Relaxed structures from a DFT study of the reaction O-ZnEt* + N2O → O-Zn(OEt)* + N2 (oxidant's insertion; following O-H* + ZnEt2 → O-ZnEt* + C2H6; the grafted Zn is bonded to one O and one OH of the surface) on hydroxylated wurtzite ZnO(0001), with 5.6 bridging OH per nm²

They can include metastable forms and reference structures, such as a clean host or a free molecule. Learned potentials proposed many of the starting structures, and made any amorphous part.

A slab (C2H16N2O55Zn49), relaxed in r2SCAN+rVV10 with the first 54 atoms held:
124
Lattice="11.174 0 0 -5.587 9.677 0 0 0 27.5" pbc="T T F"
H 0.863 1.576 6
H 6.45 1.576 6
H 0.863 4.802 6
H 6.45 4.801 6
H 0.863 8.027 6
H 6.45 8.027 6
O 0.86 1.577 6.964
O 6.447 1.577 6.964
O 3.672 3.197 6.997
O 9.259 3.197 6.997
O 0.86 4.803 6.964
O 6.447 4.803 6.964
O -1.915 6.423 6.997
O 3.672 6.423 6.997
O 0.86 8.028 6.964
O 6.447 8.029 6.964
O -1.915 9.648 6.997
O 3.672 9.649 6.997
Zn 4.475 1.585 7.592
Zn 10.062 1.585 7.592
Zn 1.898 3.19 7.625
Zn 7.486 3.19 7.625
Zn -1.112 4.81 7.592
Zn 4.475 4.81 7.592
Zn -3.689 6.416 7.625
Zn 1.899 6.416 7.625
Zn -1.112 8.036 7.592
Zn 4.475 8.036 7.592
Zn -3.689 9.642 7.625
Zn 1.898 9.642 7.625
O 4.606 1.587 9.586
O 10.193 1.587 9.586
O 1.751 3.179 9.559
O 7.339 3.179 9.559
O -0.981 4.812 9.586
O 4.606 4.812 9.586
O 1.752 6.405 9.559
O 7.339 6.405 9.559
O -0.981 8.038 9.586
O 4.606 8.038 9.586
O -3.836 9.63 9.559
O 1.751 9.63 9.559
Zn 3.638 3.2 10.166
Zn 9.225 3.2 10.166
Zn -1.949 6.425 10.166
Zn 3.638 6.425 10.166
Zn -1.949 9.651 10.166
Zn 3.638 9.651 10.166
Zn 0.864 1.565 10.272
Zn 6.451 1.565 10.272
Zn 0.864 4.791 10.272
Zn 6.451 4.79 10.272
Zn 0.864 8.016 10.272
Zn 6.451 8.016 10.272
O 3.56 3.192 12.145
O 9.154 3.182 12.115
O -1.993 6.406 12.123
O 3.61 6.428 12.123
O -1.986 9.643 12.118
O 3.583 9.662 12.147
O 6.456 1.561 12.229
O 0.902 4.807 12.236
O 6.456 4.801 12.222
O 0.901 8.045 12.217
O 6.476 8.008 12.22
O 0.879 1.577 12.255
Zn 4.55 1.586 12.701
Zn 10.129 1.601 12.72
Zn -1.029 4.782 12.661
Zn 4.548 4.802 12.7
Zn -1.013 8.024 12.658
Zn 4.563 8.047 12.684
Zn 7.348 3.183 12.934
Zn 1.804 6.444 12.921
Zn 7.376 6.396 12.949
Zn -3.787 9.613 12.903
Zn 1.766 3.196 12.985
Zn 1.773 9.645 12.997
O 4.483 1.578 14.631
O -1.023 4.709 14.574
O 4.497 4.801 14.629
O -1.021 8 14.574
O 4.576 8.083 14.616
O 10.127 1.656 14.668
O 7.305 3.185 14.907
O 7.427 6.377 14.942
O 1.866 6.491 14.904
O -3.745 9.568 14.9
O 1.795 9.66 15.009
O 1.717 3.194 15.083
Zn 9.312 0.004 15.292
Zn -1.811 6.369 15.251
Zn 3.754 6.461 15.322
Zn -1.842 9.591 15.308
Zn 0.746 1.46 15.423
Zn 3.687 3.194 15.361
Zn 9.195 3.223 15.386
Zn 0.725 4.937 15.47
Zn 6.238 1.585 15.575
Zn 6.259 4.792 15.57
Zn 6.315 7.99 15.561
Zn 0.651 7.963 15.654
O 10.955 0.07 16.68
O 5.269 3.17 16.712
O -0.235 6.259 16.658
O 5.33 6.438 16.671
O -0.341 9.554 16.719
O -1.447 3.601 17.26
H 10.959 0.139 17.639
H 5.236 6.477 17.627
H -0.584 9.447 17.643
H 5.176 3.148 17.668
H -3.411 7.88 17.706
H 9.281 3.021 17.883
Zn -1.475 5.523 17.853
O 7.812 1.113 18.12
N 2.492 8.5 18.077
N 2.362 9.617 18.107
H 7.371 5.574 18.774
C -3.228 7.664 18.766
C -2.918 6.182 19
H -2.393 8.301 19.071
H -4.113 8.01 19.317
H -2.697 6.008 20.058

A slab (C2H16N2O55Zn49), relaxed in r2SCAN+rVV10 with the first 54 atoms held:
124
Lattice="11.174 0 0 -5.587 9.677 0 0 0 27.5" pbc="T T F"
H 0.863 1.576 6
H 6.45 1.576 6
H 0.863 4.802 6
H 6.45 4.801 6
H 0.863 8.027 6
H 6.45 8.027 6
O 0.86 1.577 6.964
O 6.447 1.577 6.964
O 3.672 3.197 6.997
O 9.259 3.197 6.997
O 0.86 4.803 6.964
O 6.447 4.803 6.964
O -1.915 6.423 6.997
O 3.672 6.423 6.997
O 0.86 8.028 6.964
O 6.447 8.029 6.964
O -1.915 9.648 6.997
O 3.672 9.649 6.997
Zn 4.475 1.585 7.592
Zn 10.062 1.585 7.592
Zn 1.898 3.19 7.625
Zn 7.486 3.19 7.625
Zn -1.112 4.81 7.592
Zn 4.475 4.81 7.592
Zn -3.689 6.416 7.625
Zn 1.899 6.416 7.625
Zn -1.112 8.036 7.592
Zn 4.475 8.036 7.592
Zn -3.689 9.642 7.625
Zn 1.898 9.642 7.625
O 4.606 1.587 9.586
O 10.193 1.587 9.586
O 1.751 3.179 9.559
O 7.339 3.179 9.559
O -0.981 4.812 9.586
O 4.606 4.812 9.586
O 1.752 6.405 9.559
O 7.339 6.405 9.559
O -0.981 8.038 9.586
O 4.606 8.038 9.586
O -3.836 9.63 9.559
O 1.751 9.63 9.559
Zn 3.638 3.2 10.166
Zn 9.225 3.2 10.166
Zn -1.949 6.425 10.166
Zn 3.638 6.425 10.166
Zn -1.949 9.651 10.166
Zn 3.638 9.651 10.166
Zn 0.864 1.565 10.272
Zn 6.451 1.565 10.272
Zn 0.864 4.791 10.272
Zn 6.451 4.79 10.272
Zn 0.864 8.016 10.272
Zn 6.451 8.016 10.272
O 3.561 3.191 12.146
O 9.156 3.182 12.114
O -1.994 6.405 12.122
O 3.609 6.428 12.124
O -1.986 9.642 12.118
O 3.581 9.662 12.148
O 6.456 1.562 12.23
O 0.903 4.808 12.237
O 6.454 4.804 12.222
O 0.901 8.047 12.217
O 6.476 8.009 12.221
O 0.88 1.577 12.255
Zn 4.549 1.584 12.703
Zn 10.13 1.6 12.719
Zn -1.028 4.783 12.66
Zn 4.548 4.802 12.701
Zn -1.014 8.023 12.657
Zn 4.563 8.047 12.685
Zn 7.35 3.186 12.929
Zn 1.803 6.445 12.922
Zn 7.376 6.397 12.95
Zn -3.786 9.613 12.904
Zn 1.766 3.196 12.984
Zn 1.772 9.646 12.999
O 4.486 1.57 14.633
O -1.022 4.706 14.572
O 4.495 4.799 14.631
O -1.024 7.993 14.571
O 4.573 8.082 14.617
O 10.128 1.653 14.667
O 7.309 3.194 14.901
O 7.426 6.379 14.943
O 1.864 6.495 14.907
O -3.744 9.569 14.901
O 1.791 9.667 15.013
O 1.719 3.193 15.083
Zn 9.31 0.003 15.295
Zn -1.812 6.364 15.255
Zn 3.752 6.46 15.323
Zn -1.841 9.583 15.315
Zn 0.747 1.459 15.422
Zn 3.689 3.188 15.359
Zn 9.198 3.221 15.381
Zn 0.726 4.936 15.469
Zn 6.245 1.595 15.563
Zn 6.259 4.797 15.568
Zn 6.314 7.992 15.563
Zn 0.643 7.96 15.659
O 10.954 0.064 16.681
O 5.278 3.161 16.707
O -0.238 6.247 16.661
O 5.328 6.439 16.673
O -0.357 9.526 16.731
O -1.441 3.58 17.259
H 10.959 0.135 17.64
H 5.231 6.468 17.629
H -0.616 9.368 17.643
H 5.187 3.12 17.663
H -3.342 7.9 17.73
H 9.288 2.994 17.877
Zn -1.472 5.495 17.856
O 7.808 1.09 18.104
N 2.42 8.469 18.065
N 2.323 9.59 18.091
H 7.37 5.599 18.773
C -3.165 7.669 18.788
C -2.901 6.176 19.007
H -2.309 8.275 19.097
H -4.037 8.039 19.344
H -2.689 5.984 20.063

A slab (C2H16N2O55Zn49), relaxed in r2SCAN+rVV10 with the first 54 atoms held:
124
Lattice="11.174 0 0 -5.587 9.677 0 0 0 27.5" pbc="T T F"
H 0.863 1.576 6
H 6.45 1.576 6
H 0.863 4.802 6
H 6.45 4.801 6
H 0.863 8.027 6
H 6.45 8.027 6
O 0.86 1.577 6.964
O 6.447 1.577 6.964
O 3.672 3.197 6.997
O 9.259 3.197 6.997
O 0.86 4.803 6.964
O 6.447 4.803 6.964
O -1.915 6.423 6.997
O 3.672 6.423 6.997
O 0.86 8.028 6.964
O 6.447 8.029 6.964
O -1.915 9.648 6.997
O 3.672 9.649 6.997
Zn 4.475 1.585 7.592
Zn 10.062 1.585 7.592
Zn 1.898 3.19 7.625
Zn 7.486 3.19 7.625
Zn -1.112 4.81 7.592
Zn 4.475 4.81 7.592
Zn -3.689 6.416 7.625
Zn 1.899 6.416 7.625
Zn -1.112 8.036 7.592
Zn 4.475 8.036 7.592
Zn -3.689 9.642 7.625
Zn 1.898 9.642 7.625
O 4.606 1.587 9.586
O 10.193 1.587 9.586
O 1.751 3.179 9.559
O 7.339 3.179 9.559
O -0.981 4.812 9.586
O 4.606 4.812 9.586
O 1.752 6.405 9.559
O 7.339 6.405 9.559
O -0.981 8.038 9.586
O 4.606 8.038 9.586
O -3.836 9.63 9.559
O 1.751 9.63 9.559
Zn 3.638 3.2 10.166
Zn 9.225 3.2 10.166
Zn -1.949 6.425 10.166
Zn 3.638 6.425 10.166
Zn -1.949 9.651 10.166
Zn 3.638 9.651 10.166
Zn 0.864 1.565 10.272
Zn 6.451 1.565 10.272
Zn 0.864 4.791 10.272
Zn 6.451 4.79 10.272
Zn 0.864 8.016 10.272
Zn 6.451 8.016 10.272
O 3.561 3.191 12.144
O 9.152 3.18 12.115
O -1.989 6.408 12.124
O 3.617 6.435 12.122
O -1.989 9.638 12.119
O 3.592 9.669 12.146
O 6.451 1.551 12.225
O 0.903 4.806 12.239
O 6.457 4.804 12.219
O 0.897 8.047 12.216
O 6.478 8.007 12.221
O 0.872 1.577 12.262
Zn 4.547 1.581 12.7
Zn 10.124 1.605 12.748
Zn -1.032 4.78 12.654
Zn 4.55 4.803 12.694
Zn -1.014 8.024 12.673
Zn 4.567 8.055 12.695
Zn 7.339 3.177 12.919
Zn 1.81 6.448 12.908
Zn -3.789 9.612 12.904
Zn 1.768 3.192 12.982
Zn 7.381 6.396 12.951
Zn 1.785 9.642 12.991
O 4.469 1.571 14.629
O -1.026 4.703 14.569
O 4.496 4.801 14.621
O -1.023 7.998 14.592
O 4.58 8.098 14.625
O 10.112 1.683 14.701
O 7.265 3.165 14.882
O 7.435 6.372 14.941
O 1.877 6.496 14.89
O -3.75 9.569 14.905
O 1.811 9.649 14.993
O 1.72 3.196 15.092
Zn -1.805 6.357 15.271
Zn 3.767 6.464 15.313
Zn -1.848 9.587 15.321
Zn 9.313 0.012 15.353
Zn 0.743 1.46 15.424
Zn 3.696 3.196 15.355
Zn 9.154 3.245 15.386
Zn 0.729 4.95 15.415
Zn 6.232 1.557 15.56
Zn 6.261 4.786 15.561
Zn 0.668 7.975 15.645
Zn 6.324 7.987 15.564
O 10.951 0.077 16.689
O 5.262 3.173 16.721
O -0.203 6.244 16.655
O 5.348 6.439 16.661
O -0.305 9.582 16.7
O -1.912 3.837 17.271
H 10.893 0.177 17.643
H 5.192 6.434 17.609
H 5.133 3.196 17.673
H -0.439 9.54 17.65
H 8.589 3.435 17.827
Zn -1.426 5.66 17.955
H -3.837 7.565 17.978
N 2.789 5.184 18.116
N 1.945 4.46 18.298
H -2.416 8.509 18.388
O 1.06 3.702 18.48
C -3.149 7.806 18.796
C -2.479 6.541 19.351
H -3.732 8.351 19.551
H -3.241 5.858 19.742
H -1.842 6.801 20.202

A slab (C2H16N2O55Zn49), relaxed in r2SCAN+rVV10 with the first 54 atoms held:
124
Lattice="11.174 0 0 -5.587 9.677 0 0 0 27.5" pbc="T T F"
H 0.863 1.576 6
H 6.45 1.576 6
H 0.863 4.802 6
H 6.45 4.802 6
H 0.863 8.027 6
H 6.45 8.027 6
O 0.86 1.577 6.964
O 6.447 1.577 6.964
O 3.672 3.197 6.997
O 9.259 3.197 6.997
O 0.86 4.803 6.964
O 6.447 4.803 6.964
O -1.915 6.423 6.997
O 3.672 6.423 6.997
O 0.86 8.028 6.964
O 6.447 8.029 6.964
O -1.915 9.648 6.997
O 3.672 9.648 6.997
Zn 4.475 1.585 7.592
Zn 10.062 1.585 7.592
Zn 1.898 3.19 7.626
Zn 7.486 3.19 7.626
Zn -1.112 4.81 7.592
Zn 4.475 4.81 7.592
Zn -3.688 6.416 7.626
Zn 1.898 6.416 7.626
Zn -1.112 8.036 7.592
Zn 4.475 8.036 7.592
Zn -3.688 9.642 7.626
Zn 1.898 9.642 7.626
O 4.606 1.587 9.586
O 10.193 1.587 9.586
O 1.752 3.179 9.559
O 7.339 3.179 9.559
O -0.981 4.812 9.586
O 4.606 4.812 9.586
O 1.752 6.405 9.559
O 7.339 6.405 9.559
O -0.981 8.038 9.586
O 4.606 8.038 9.586
O -3.836 9.63 9.559
O 1.752 9.63 9.559
Zn 3.638 3.2 10.166
Zn 9.225 3.2 10.166
Zn -1.949 6.425 10.166
Zn 3.638 6.425 10.166
Zn -1.949 9.651 10.166
Zn 3.638 9.651 10.166
Zn 0.864 1.565 10.272
Zn 6.451 1.565 10.272
Zn 0.864 4.791 10.272
Zn 6.451 4.79 10.272
Zn 0.864 8.016 10.272
Zn 6.451 8.016 10.272
O 3.561 3.193 12.143
O 9.154 3.185 12.114
O -1.995 6.408 12.122
O 3.609 6.429 12.123
O -1.984 9.639 12.12
O 3.584 9.661 12.145
O 6.456 1.563 12.228
O 0.899 4.806 12.236
O 6.458 4.804 12.224
O 0.896 8.045 12.218
O 6.478 8.004 12.222
O 0.881 1.576 12.253
Zn 4.55 1.585 12.697
Zn 10.129 1.602 12.713
Zn -1.033 4.787 12.665
Zn 4.55 4.803 12.697
Zn -1.016 8.018 12.673
Zn 4.565 8.046 12.683
Zn 7.349 3.185 12.934
Zn 1.803 6.444 12.916
Zn -3.787 9.611 12.901
Zn 1.766 3.195 12.98
Zn 7.382 6.395 12.961
Zn 1.773 9.645 12.99
O 4.482 1.58 14.627
O -1.03 4.716 14.575
O 4.492 4.803 14.625
O -1.027 7.989 14.59
O 4.575 8.082 14.616
O 10.126 1.658 14.658
O 7.302 3.185 14.907
O 1.861 6.49 14.901
O -3.748 9.569 14.901
O 7.428 6.376 14.958
O 1.797 9.66 15
O 1.717 3.194 15.077
Zn 9.314 0.009 15.285
Zn -1.815 6.358 15.308
Zn 3.748 6.462 15.322
Zn -1.84 9.592 15.299
Zn 0.742 1.464 15.416
Zn 3.685 3.196 15.357
Zn 9.193 3.224 15.386
Zn 0.721 4.936 15.449
Zn 6.237 1.585 15.571
Zn 6.251 4.791 15.572
Zn 0.659 7.973 15.644
Zn 6.313 7.989 15.558
O 10.954 0.071 16.681
O 5.265 3.177 16.712
O -0.239 6.261 16.662
O 5.315 6.443 16.673
O -0.33 9.573 16.713
O -1.401 3.581 17.233
H 10.926 0.187 17.635
H 5.209 6.438 17.628
H -0.55 9.498 17.647
H 5.172 3.165 17.668
H 9.399 2.972 17.877
N 2.461 8.3 17.948
Zn -1.158 5.449 18.05
N 2.397 9.414 18.1
O 7.92 0.907 18.243
H 7.177 4.758 18.781
H 7.221 6.512 18.823
C 7.486 5.614 19.391
C -2.185 5.576 19.7
H -1.957 4.704 20.322
H 6.868 5.607 20.297
H -1.903 6.452 20.291

A slab (C2H16O54Zn49), relaxed in r2SCAN+rVV10 with the first 54 atoms held:
121
Lattice="11.174 0 0 -5.587 9.677 0 0 0 27.5" pbc="T T F"
H 0.863 1.576 6
H 6.45 1.576 6
H 0.863 4.802 6
H 6.45 4.802 6
H 0.863 8.027 6
H 6.45 8.027 6
O 0.86 1.577 6.964
O 6.447 1.577 6.964
O 3.672 3.197 6.997
O 9.259 3.197 6.997
O 0.86 4.803 6.964
O 6.447 4.803 6.964
O -1.915 6.423 6.997
O 3.672 6.423 6.997
O 0.86 8.028 6.964
O 6.447 8.029 6.964
O -1.915 9.648 6.997
O 3.672 9.648 6.997
Zn 4.475 1.585 7.592
Zn 10.062 1.585 7.592
Zn 1.898 3.19 7.626
Zn 7.486 3.19 7.626
Zn -1.112 4.81 7.592
Zn 4.475 4.81 7.592
Zn -3.688 6.416 7.626
Zn 1.898 6.416 7.626
Zn -1.112 8.036 7.592
Zn 4.475 8.036 7.592
Zn -3.688 9.642 7.626
Zn 1.898 9.642 7.626
O 4.606 1.587 9.586
O 10.193 1.587 9.586
O 1.752 3.179 9.559
O 7.339 3.179 9.559
O -0.981 4.812 9.586
O 4.606 4.812 9.586
O 1.752 6.405 9.559
O 7.339 6.405 9.559
O -0.981 8.038 9.586
O 4.606 8.038 9.586
O -3.836 9.63 9.559
O 1.752 9.63 9.559
Zn 3.638 3.2 10.166
Zn 9.225 3.2 10.166
Zn -1.949 6.425 10.166
Zn 3.638 6.425 10.166
Zn -1.949 9.651 10.166
Zn 3.638 9.651 10.166
Zn 0.864 1.565 10.272
Zn 6.451 1.565 10.272
Zn 0.864 4.791 10.272
Zn 6.451 4.79 10.272
Zn 0.864 8.016 10.272
Zn 6.451 8.016 10.272
O 3.56 3.193 12.142
O 9.153 3.184 12.116
O -1.991 6.408 12.123
O 3.612 6.432 12.123
O -1.986 9.639 12.12
O 3.589 9.665 12.142
O 6.455 1.558 12.227
O 0.9 4.807 12.237
O 6.459 4.803 12.222
O 0.896 8.046 12.218
O 6.479 8.004 12.222
O 0.877 1.576 12.257
Zn 4.549 1.585 12.696
Zn 10.126 1.603 12.73
Zn -1.033 4.784 12.666
Zn 4.552 4.803 12.692
Zn -1.016 8.021 12.673
Zn 4.565 8.051 12.688
Zn 7.346 3.18 12.932
Zn 1.804 6.444 12.911
Zn -3.789 9.611 12.901
Zn 1.766 3.194 12.981
Zn 7.384 6.394 12.956
Zn 1.783 9.645 12.986
O 4.474 1.581 14.624
O -1.024 4.713 14.579
O 4.494 4.803 14.62
O -1.029 7.997 14.592
O 4.577 8.092 14.618
O 10.117 1.665 14.676
O 7.287 3.173 14.902
O 1.867 6.496 14.898
O -3.752 9.567 14.903
O 7.434 6.37 14.951
O 1.808 9.654 14.99
O 1.715 3.195 15.081
Zn 9.312 0.009 15.339
Zn -1.808 6.359 15.302
Zn 3.757 6.465 15.305
Zn -1.847 9.596 15.305
Zn 0.74 1.461 15.415
Zn 3.686 3.198 15.356
Zn 9.179 3.233 15.389
Zn 0.729 4.946 15.444
Zn 6.231 1.568 15.569
Zn 6.254 4.786 15.567
Zn 0.667 7.992 15.631
Zn 6.318 7.981 15.551
O 10.947 0.072 16.685
O 5.258 3.184 16.716
O -0.224 6.273 16.657
O 5.325 6.441 16.667
O -0.311 9.596 16.695
O -1.579 3.678 17.262
H 10.867 0.181 17.636
H 5.25 6.438 17.625
H -0.454 9.543 17.644
H 5.142 3.193 17.67
H 9.128 3.146 17.912
Zn -1.194 5.535 18.051
H 7.094 5.053 18.841
H -3.909 6.799 18.838
C 7.476 5.899 19.424
C -2.197 5.76 19.708
H -2.021 4.888 20.348
H 6.877 5.958 20.341
H -1.845 6.626 20.275

A slab (C2H16O55Zn49), relaxed in r2SCAN+rVV10 with the first 54 atoms held:
122
Lattice="11.174 0 0 -5.587 9.677 0 0 0 27.5" pbc="T T F"
H 0.863 1.576 6
H 6.45 1.576 6
H 0.863 4.802 6
H 6.45 4.801 6
H 0.863 8.027 6
H 6.45 8.027 6
O 0.86 1.577 6.964
O 6.447 1.577 6.964
O 3.672 3.197 6.997
O 9.259 3.197 6.997
O 0.86 4.803 6.964
O 6.447 4.803 6.964
O -1.915 6.423 6.997
O 3.672 6.423 6.997
O 0.86 8.028 6.964
O 6.447 8.029 6.964
O -1.915 9.648 6.997
O 3.672 9.649 6.997
Zn 4.475 1.585 7.592
Zn 10.062 1.585 7.592
Zn 1.898 3.19 7.625
Zn 7.486 3.19 7.625
Zn -1.112 4.81 7.592
Zn 4.475 4.81 7.592
Zn -3.689 6.416 7.625
Zn 1.899 6.416 7.625
Zn -1.112 8.036 7.592
Zn 4.475 8.036 7.592
Zn -3.689 9.642 7.625
Zn 1.898 9.642 7.625
O 4.606 1.587 9.586
O 10.193 1.587 9.586
O 1.751 3.179 9.559
O 7.339 3.179 9.559
O -0.981 4.812 9.586
O 4.606 4.812 9.586
O 1.752 6.405 9.559
O 7.339 6.405 9.559
O -0.981 8.038 9.586
O 4.606 8.038 9.586
O -3.836 9.63 9.559
O 1.751 9.63 9.559
Zn 3.638 3.2 10.166
Zn 9.225 3.2 10.166
Zn -1.949 6.425 10.166
Zn 3.638 6.425 10.166
Zn -1.949 9.651 10.166
Zn 3.638 9.651 10.166
Zn 0.864 1.565 10.272
Zn 6.451 1.565 10.272
Zn 0.864 4.791 10.272
Zn 6.451 4.79 10.272
Zn 0.864 8.016 10.272
Zn 6.451 8.016 10.272
O 3.559 3.192 12.141
O 9.153 3.182 12.118
O -1.989 6.406 12.128
O 3.613 6.433 12.123
O -1.987 9.64 12.119
O 3.592 9.664 12.142
O 6.453 1.557 12.226
O 0.898 4.807 12.24
O 6.457 4.803 12.22
O 0.897 8.048 12.217
O 6.479 8.006 12.22
O 0.877 1.576 12.257
Zn 4.548 1.584 12.698
Zn 10.127 1.601 12.733
Zn -1.033 4.779 12.671
Zn 4.549 4.802 12.693
Zn -1.015 8.025 12.67
Zn 4.568 8.051 12.694
Zn 7.341 3.181 12.928
Zn 1.806 6.447 12.908
Zn -3.788 9.611 12.904
Zn 1.767 3.193 12.981
Zn 7.378 6.395 12.954
Zn 1.786 9.646 12.985
O 4.472 1.58 14.625
O -1.029 4.701 14.591
O 4.489 4.8 14.618
O -1.022 8.004 14.591
O 4.585 8.088 14.623
O 10.121 1.665 14.68
O 7.278 3.174 14.897
O 7.43 6.373 14.946
O 1.868 6.504 14.895
O -3.746 9.568 14.903
O 1.817 9.658 14.985
O 1.714 3.196 15.082
Zn 9.318 0.004 15.346
Zn -1.81 6.368 15.264
Zn 3.76 6.463 15.305
Zn -1.845 9.599 15.316
Zn 0.745 1.456 15.416
Zn 3.685 3.197 15.362
Zn 9.166 3.219 15.383
Zn 0.738 4.949 15.438
Zn 6.23 1.568 15.569
Zn 6.249 4.789 15.571
Zn 0.677 8 15.628
Zn 6.324 7.985 15.572
O 10.949 0.066 16.68
O 5.254 3.181 16.716
O -0.216 6.263 16.653
O 5.32 6.424 16.671
O -0.29 9.597 16.69
O -1.697 3.626 17.301
H 10.886 0.167 17.634
H 5.237 6.394 17.628
H -2.408 8.065 17.591
H -0.441 9.555 17.639
H 5.145 3.196 17.671
H 8.862 3.204 17.909
Zn -1.347 5.473 17.887
H -4.054 7.754 18.175
C -3.07 8.135 18.464
H -3.169 9.193 18.729
O -2.406 5.942 19.297
C -2.502 7.302 19.61
H -1.526 7.727 19.904
H -3.162 7.411 20.484

A slab (C2H16O55Zn49), relaxed in r2SCAN+rVV10 with the first 54 atoms held:
122
Lattice="11.174 0 0 -5.587 9.677 0 0 0 27.5" pbc="T T F"
H 0.863 1.576 6
H 6.45 1.576 6
H 0.863 4.802 6
H 6.45 4.801 6
H 0.863 8.027 6
H 6.45 8.027 6
O 0.86 1.577 6.964
O 6.447 1.577 6.964
O 3.672 3.197 6.997
O 9.259 3.197 6.997
O 0.86 4.803 6.964
O 6.447 4.803 6.964
O -1.915 6.423 6.997
O 3.672 6.423 6.997
O 0.86 8.028 6.964
O 6.447 8.029 6.964
O -1.915 9.648 6.997
O 3.672 9.649 6.997
Zn 4.475 1.585 7.592
Zn 10.062 1.585 7.592
Zn 1.898 3.19 7.625
Zn 7.486 3.19 7.625
Zn -1.112 4.81 7.592
Zn 4.475 4.81 7.592
Zn -3.689 6.416 7.625
Zn 1.899 6.416 7.625
Zn -1.112 8.036 7.592
Zn 4.475 8.036 7.592
Zn -3.689 9.642 7.625
Zn 1.898 9.642 7.625
O 4.606 1.587 9.586
O 10.193 1.587 9.586
O 1.751 3.179 9.559
O 7.339 3.179 9.559
O -0.981 4.812 9.586
O 4.606 4.812 9.586
O 1.752 6.405 9.559
O 7.339 6.405 9.559
O -0.981 8.038 9.586
O 4.606 8.038 9.586
O -3.836 9.63 9.559
O 1.751 9.63 9.559
Zn 3.638 3.2 10.166
Zn 9.225 3.2 10.166
Zn -1.949 6.425 10.166
Zn 3.638 6.425 10.166
Zn -1.949 9.651 10.166
Zn 3.638 9.651 10.166
Zn 0.864 1.565 10.272
Zn 6.451 1.565 10.272
Zn 0.864 4.791 10.272
Zn 6.451 4.79 10.272
Zn 0.864 8.016 10.272
Zn 6.451 8.016 10.272
O 3.558 3.193 12.143
O 9.151 3.181 12.118
O -1.983 6.404 12.128
O 3.611 6.433 12.125
O -1.988 9.641 12.118
O 3.592 9.66 12.142
O 6.453 1.556 12.227
O 0.9 4.808 12.242
O 6.451 4.8 12.217
O 0.903 8.048 12.217
O 6.475 8.01 12.218
O 0.88 1.578 12.256
Zn 4.547 1.585 12.7
Zn 10.129 1.597 12.725
Zn -1.029 4.774 12.671
Zn 4.546 4.803 12.7
Zn -1.01 8.029 12.658
Zn 4.566 8.049 12.701
Zn 7.337 3.182 12.928
Zn 1.807 6.448 12.918
Zn 7.373 6.396 12.936
Zn -3.789 9.611 12.906
Zn 1.768 3.194 12.987
Zn 1.787 9.647 12.99
O 4.47 1.579 14.627
O -1.026 4.692 14.595
O 4.488 4.803 14.626
O -1.007 8.012 14.58
O 4.586 8.084 14.631
O 10.127 1.655 14.67
O 7.275 3.179 14.898
O 7.438 6.373 14.915
O 1.864 6.506 14.909
O -3.747 9.564 14.903
O 1.818 9.663 14.991
O 1.714 3.197 15.087
Zn -1.808 6.379 15.212
Zn 3.76 6.463 15.32
Zn -1.847 9.594 15.32
Zn 9.322 0.001 15.351
Zn 0.747 1.454 15.42
Zn 3.688 3.198 15.367
Zn 9.165 3.2 15.363
Zn 0.737 4.949 15.459
Zn 6.227 1.571 15.569
Zn 6.258 4.802 15.582
Zn 0.676 8 15.635
Zn 6.332 7.974 15.58
O 10.951 0.077 16.686
O 5.258 3.174 16.719
O -0.231 6.242 16.676
O 5.347 6.426 16.66
O -0.301 9.588 16.69
O -1.707 3.522 17.316
H -3.198 7.896 17.486
H 10.87 0.194 17.636
H 5.398 6.377 17.619
H -0.463 9.542 17.636
H 5.151 3.197 17.674
Zn -1.551 5.429 17.702
H 8.773 3.135 17.858
O -3.069 6.09 18.521
C -3.206 7.477 18.522
H -4.192 7.743 18.939
H -1.138 7.931 18.909
C -2.122 8.185 19.32
H -2.249 9.273 19.291
H -2.147 7.86 20.362
